Relaxed surfaces of Zr6CN2 (C2/m)

Miller indices refer to the conventional cell with roughly a = 5.7 Å, b = 9.8 Å, c = 5.7 Å, beta = 109.5°. A slab's termination, or an adsorbate's site, needn't be the most stable one. Unless it was free, the lattice is the bulk crystal's, which may come from another functional.

A (11-1) slab (3 C, 6 N and 18 Zr atoms), relaxed in r2SCAN:
27
Lattice="5.6634 0 0 1.8371 6.161 0 0 0 27.7146" pbc="T T F"
Zr 5.99 1.7 7.676
N 5.136 3.434 8.267
Zr 3.287 2.46 8.902
Zr 4.486 5.452 8.935
C 1.476 1.219 9.462
Zr 6.189 3.21 10.266
Zr 5.387 0.133 10.425
N 5.319 5.175 10.949
Zr 2.452 0.923 11.567
Zr 3.512 4.043 11.803
N 2.515 5.976 12.427
Zr 6.27 4.894 13.029
Zr 5.483 1.77 13.253
C 4.469 3.733 13.857
Zr 3.456 5.697 14.462
Zr 2.669 2.573 14.686
N 0.761 1.491 15.288
Zr 5.427 3.423 15.911
Zr 4.65 0.382 16.148
N 3.62 2.292 16.765
Zr 1.715 1.172 17.29
Zr 2.75 4.257 17.448
C 5.626 0.087 18.253
Zr 4.453 2.015 18.78
Zr 5.652 5.007 18.812
N 3.803 4.033 19.447
Zr 2.949 5.766 20.039

A (35-1) slab (8 C, 16 N and 48 Zr atoms), relaxed in r2SCAN with the first 27 atoms held:
72
Lattice="8.859 0 0 -1.2997 12.4137 0 0 0 26.8857" pbc="T T F"
Zr 1.023 5.71 11.533
N 7.24 8.834 11.614
Zr 4.587 11.95 11.679
Zr 4.17 4.811 11.971
C 1.526 7.885 12.072
Zr -1.119 10.958 12.173
Zr 7.323 3.82 12.464
N 4.67 6.935 12.53
Zr 2.029 10.06 12.61
Zr 5.374 9.066 12.904
N 2.732 12.191 12.985
Zr 1.379 2.892 13.05
Zr -0.338 8.168 13.342
C 5.876 11.241 13.443
Zr 4.531 1.901 13.544
Zr 2.815 7.176 13.835
N 0.162 10.291 13.901
Zr 7.679 1.003 13.981
Zr 2.165 0.008 14.275
N 8.383 3.133 14.356
Zr 5.73 6.248 14.421
Zr 4.013 11.524 14.713
C 2.668 2.183 14.814
Zr 0.023 5.257 14.915
Zr 7.165 10.532 15.207
N 5.812 1.234 15.272
Zr 3.171 4.359 15.353
N 1.563 11.485 7.74
Zr 0.257 1.984 7.776
Zr 3.469 0.973 8.12
C 4.882 10.424 8.323
Zr 6.687 0.05 8.525
Zr -0.225 11.508 8.721
N 7.402 2.204 8.924
Zr 4.625 5.365 9.071
Zr 2.925 10.571 9.072
C 1.634 1.201 9.343
Zr 7.906 4.314 9.488
N 4.734 0.258 9.724
Zr 6.081 9.41 9.709
Zr 2.131 3.397 9.854
Zr 5.551 2.382 10.161
N 2.884 5.516 10.224
Zr 0.204 8.551 10.35
C 6.003 4.555 10.61
Zr 8.671 1.469 10.702
Zr 3.408 7.635 10.836
Zr 2.952 0.517 11.13
N 0.288 3.619 11.152
Zr 6.511 6.699 11.259
Zr 6.541 3.376 15.631
N 3.896 6.455 15.74
Zr 1.232 9.536 15.739
Zr 0.769 2.441 16.051
Zr 4.35 8.626 16.165
C 7.05 5.521 16.279
Zr 4.014 1.543 16.537
N 1.302 4.57 16.659
Zr 7.483 7.715 16.73
Zr 2.052 6.676 17.041
Zr 7.006 0.624 17.099
N -0.578 9.817 17.137
Zr 5.149 5.817 17.405
C 2.508 8.881 17.552
Zr -0.102 11.91 17.713
Zr -0.441 4.694 17.817
N 5.668 7.925 17.96
Zr 3.08 11.03 18.082
Zr 6.203 10.099 18.189
Zr 0.682 9.152 18.744
N 1.235 11.105 19.041
Zr 3.93 8.177 19.105

A (001) slab (3 C, 6 N and 18 Zr atoms), relaxed in r2SCAN:
27
Lattice="5.6634 0 0 -2.6837 4.9871 0 0 0 31.0168" pbc="T T F"
N 0.677 4.236 7.919
Zr -0.226 2.593 8.683
Zr 2.455 0.908 8.765
Zr 2.463 4.091 8.931
C 1.48 2.508 10.165
Zr 0.541 0.885 11.466
Zr 3.307 2.286 11.54
Zr 0.485 3.999 11.608
N 2.305 0.699 12.849
N -0.478 2.352 12.832
Zr 4.205 0.732 14.099
Zr -1.356 4.049 14.096
Zr 1.3 2.181 14.209
C 0.347 0.581 15.508
Zr 2.374 3.968 16.807
Zr 2.153 0.43 16.918
Zr -0.633 2.101 16.921
N 4.053 0.463 18.167
N -1.511 3.798 18.185
Zr 3.189 2.15 19.408
Zr 0.367 3.863 19.477
Zr 0.154 0.277 19.551
C 2.194 3.641 20.852
Zr 1.211 2.059 22.086
Zr 3.903 0.254 22.252
Zr -1.763 3.557 22.334
N 2.997 1.913 23.097

A (31-2) slab (6 C, 12 N and 36 Zr atoms), relaxed in r2SCAN:
54
Lattice="7.2525 0 0 2.2535 11.4367 0 0 0 25.3647" pbc="T T F"
Zr 4.162 7.819 7.624
Zr 4.105 3.256 7.925
N 4.221 1.102 7.968
C 6.227 7.979 8.072
Zr 6.187 10.332 8.213
N 6.179 3.393 8.426
Zr 6.222 5.675 8.416
Zr 6.171 1.206 8.668
Zr 8.302 7.989 8.94
Zr 0.96 3.477 9.41
N 3.245 8.033 9.591
Zr 3.266 10.268 9.638
C 3.201 3.497 9.903
Zr 3.231 5.783 9.932
Zr 3.263 1.225 10.045
N 5.43 10.41 10.249
Zr 5.435 8.137 10.33
Zr 5.425 3.528 10.684
Zr 7.577 10.401 11.127
N 7.572 3.606 11.508
Zr 7.574 5.866 11.452
Zr 7.475 1.324 11.734
Zr 2.556 8.162 11.796
C 2.526 10.464 11.775
Zr 2.493 3.668 12.084
N 2.482 5.905 12.071
Zr 4.731 10.521 12.404
Zr 4.583 5.972 12.961
Zr 4.568 1.388 13.28
N 6.832 10.588 13.294
Zr 6.838 3.732 13.631
C 6.788 6.029 13.59
Zr 6.758 8.331 13.568
N 6.741 1.45 13.857
Zr 8.992 10.627 13.912
Zr 1.737 6.092 14.238
Zr 1.635 1.528 14.681
Zr 3.879 8.356 15.034
N 3.884 6.083 15.116
Zr 3.797 3.831 15.319
Zr 6.083 10.71 15.433
C 3.859 1.559 15.462
Zr 6.048 6.225 15.726
N 6.068 8.46 15.774
Zr 6.1 1.579 15.954
Zr 8.265 8.504 16.425
Zr 0.889 3.85 16.697
N 0.882 1.663 16.939
Zr 3.092 10.817 16.949
Zr 3.127 6.161 17.151
C 3.087 8.514 17.293
Zr 2.955 1.8 17.44
N 2.839 3.954 17.397
Zr 5.152 8.674 17.74
